Relaxed surfaces of BeSnO3 (R-3c)

Miller indices refer to the conventional cell with roughly a = 4.9 Å, c = 14.5 Å. A slab's termination, or an adsorbate's site, needn't be the most stable one. Unless it was free, the lattice is the bulk crystal's, which may come from another functional.

A (10-14) slab (8 Be, 24 O and 8 Sn atoms), relaxed in r2SCAN:
40
Lattice="4.8953 0 0 0 7.4556 0 0 0 24.3236" pbc="T T F"
O 0.858 1.312 7.104
O 4.037 5.04 7.104
Be 0.06 2.369 7.834
Be 4.835 6.097 7.834
O 3.382 2.372 7.905
O 1.514 6.1 7.905
Sn 2.346 0.564 8.102
Sn 2.55 4.292 8.102
O 0.828 3.393 8.811
O 4.068 7.12 8.811
O 1.663 0.828 9.993
O 3.232 4.556 9.993
Sn 0.039 3.688 10.738
Sn 4.856 7.416 10.738
O 3.998 1.845 10.77
O 0.897 5.573 10.77
Be 2.45 1.838 10.863
Be 2.446 5.565 10.863
O 1.685 2.894 11.682
O 3.21 6.622 11.682
O 0.762 0.32 12.642
O 4.133 4.048 12.642
Be 4.893 1.377 13.46
Be 0.002 5.104 13.46
O 3.345 1.369 13.554
Sn 2.487 3.254 13.586
O 1.551 5.097 13.554
Sn 2.409 6.982 13.586
O 0.785 2.386 14.33
O 4.111 6.114 14.33
O 3.275 3.549 15.513
O 1.62 7.277 15.513
Sn 0.102 2.65 16.222
Sn 4.793 6.378 16.222
O 3.961 0.842 16.419
O 0.934 4.57 16.419
Be 2.387 0.846 16.49
Be 2.508 4.573 16.49
O 1.59 1.902 17.22
O 3.306 5.63 17.22

A (01-12) slab (6 Be, 18 O and 6 Sn atoms), relaxed in r2SCAN:
30
Lattice="4.8953 0 0 0 5.6234 0 0 0 25.2753" pbc="T T F"
O 1.389 4.309 7.284
Be 4.849 4.328 7.652
O 3.866 5.575 8.023
O 4.102 3.062 8.245
Sn 2.459 4.187 8.889
Sn 4.865 1.364 9.035
O 1.698 2.304 9.56
O 0.911 5.292 9.812
Be 2.409 1.683 10.801
O 3.959 1.697 10.812
O 3.365 4.524 10.773
Be 0.023 4.555 10.836
O 1.674 1.049 12.007
O 0.781 3.826 11.975
Sn 0 2.043 12.638
Sn 2.448 4.854 12.638
O 4.115 0.259 13.3
O 3.221 3.036 13.268
Be 4.872 5.153 14.44
O 0.936 2.388 14.463
Be 2.486 2.402 14.475
O 1.53 5.185 14.503
O 3.985 4.417 15.463
O 3.197 1.781 15.715
Sn 0.031 2.721 16.24
Sn 2.436 5.521 16.386
O 0.793 1.023 17.03
O 1.029 4.134 17.252
Be 0.046 5.381 17.623
O 3.507 5.4 17.991

A (01-18) slab (14 Be, 42 O and 14 Sn atoms), relaxed in r2SCAN:
70
Lattice="4.8953 0 0 0 12.3062 0 0 0 25.3892" pbc="T T F"
O 0.32 3.041 6.879
O 4.576 9.194 6.879
Be 4.608 1.779 7.541
Be 0.288 7.932 7.541
O 0.55 0.377 7.91
Sn 0.125 4.649 7.901
O 4.345 6.531 7.91
Sn 4.77 10.802 7.901
O 3.139 1.915 7.994
O 1.757 8.068 7.994
O 2.003 4.911 8.488
O 2.892 11.064 8.488
Be 2.637 3.307 8.917
Be 2.258 9.46 8.917
Sn 2.327 0.628 9.309
Sn 2.568 6.781 9.309
O 4.045 3.875 9.462
O 0.85 10.028 9.462
O 1.59 2.493 9.823
O 3.305 8.646 9.823
O 4.072 1.021 10.478
O 0.824 7.174 10.478
Sn 0.001 2.879 11.033
O 3.381 6.016 11.024
Sn 4.894 9.032 11.033
O 1.514 12.169 11.024
Be 0.037 5.995 11.082
Be 4.858 12.148 11.082
O 0.795 4.735 11.559
O 4.1 10.889 11.559
O 3.233 3.296 12.178
O 1.662 9.449 12.178
O 0.904 2.063 12.695
Be 2.457 2.063 12.695
Sn 2.448 5.139 12.695
Be 2.439 8.216 12.695
O 3.992 8.216 12.695
Sn 2.448 11.292 12.695
O 3.233 0.829 13.211
O 1.662 6.983 13.211
O 4.1 5.543 13.831
O 0.795 11.696 13.831
Be 4.858 4.284 14.307
Be 0.037 10.437 14.307
Sn 0.001 1.247 14.356
O 1.514 4.263 14.365
Sn 4.894 7.4 14.356
O 3.381 10.416 14.365
O 4.072 3.104 14.911
O 0.824 9.257 14.911
O 1.59 1.632 15.566
O 3.305 7.785 15.566
O 4.045 0.25 15.927
O 0.85 6.404 15.927
Sn 2.327 3.498 16.08
Sn 2.568 9.651 16.08
Be 2.637 0.819 16.472
Be 2.258 6.972 16.472
O 2.892 5.367 16.901
O 2.003 11.52 16.901
O 3.139 2.21 17.395
O 1.757 8.363 17.395
O 0.55 3.748 17.479
Sn 4.77 5.629 17.488
O 4.345 9.901 17.479
Sn 0.125 11.783 17.488
Be 4.608 2.346 17.848
Be 0.288 8.499 17.848
O 0.32 1.084 18.51
O 4.576 7.237 18.51

A (11-26) slab (12 Be, 36 O and 12 Sn atoms), relaxed in r2SCAN:
60
Lattice="7.4556 0 0 -3.2142 7.8461 0 0 0 24.6285" pbc="T T F"
O -1.133 7.296 7.486
Be 2.683 0.904 7.696
O 0.201 4.746 7.68
O 2.878 6.005 7.703
O 4.255 0.645 7.942
O 1.868 2.172 7.941
Sn 0.923 6.485 8.083
Sn 4.688 6.448 8.264
Be 2.606 3.521 8.432
O 4.112 3.474 8.352
Be -0.798 4.205 8.702
O -0.836 2.742 9.252
O 0.074 0.128 9.493
O -1.695 5.307 9.467
Sn 4.7 2.052 9.601
Sn 0.978 1.971 9.773
O 1.838 3.848 9.854
O 0.766 6.548 10.104
O 2.862 1.134 10.187
Be 3.363 7.555 10.635
Be -0.258 7.551 10.742
O 5.553 0.754 11.079
O 3.446 6.069 11.073
O 4.467 3.336 11.24
Sn 1.594 5.172 11.389
Sn 5.301 5.181 11.491
O -0.287 4.36 11.727
O -1.36 7.086 11.74
O 0.644 1.885 11.805
Be -0.354 2.941 12.339
Be 3.436 2.902 12.289
O 2.437 3.959 12.823
O 3.369 1.484 12.901
O 1.227 6.603 12.889
Sn 5.236 0.663 13.138
Sn 1.487 0.672 13.24
O 6.07 2.507 13.389
O 4.984 5.089 13.55
O 3.877 7.621 13.556
Be 0.125 6.139 13.887
Be 3.96 6.135 13.993
O 0.22 4.709 14.442
O -0.899 7.141 14.524
O 1.243 1.996 14.774
Sn 2.104 3.872 14.855
Sn 5.837 3.792 15.028
O 3.007 5.716 15.135
O 4.777 0.537 15.161
O 3.917 3.102 15.376
Be 3.879 1.639 15.926
Be 0.476 2.323 16.196
O 6.426 2.37 16.277
Sn 2.635 7.241 16.365
Sn -1.056 7.205 16.546
O 1.214 3.671 16.688
O -1.174 5.199 16.686
O 2.88 1.097 16.948
Be 0.399 4.94 16.933
O -3.011 7.685 16.926
O 1 6.394 17.143
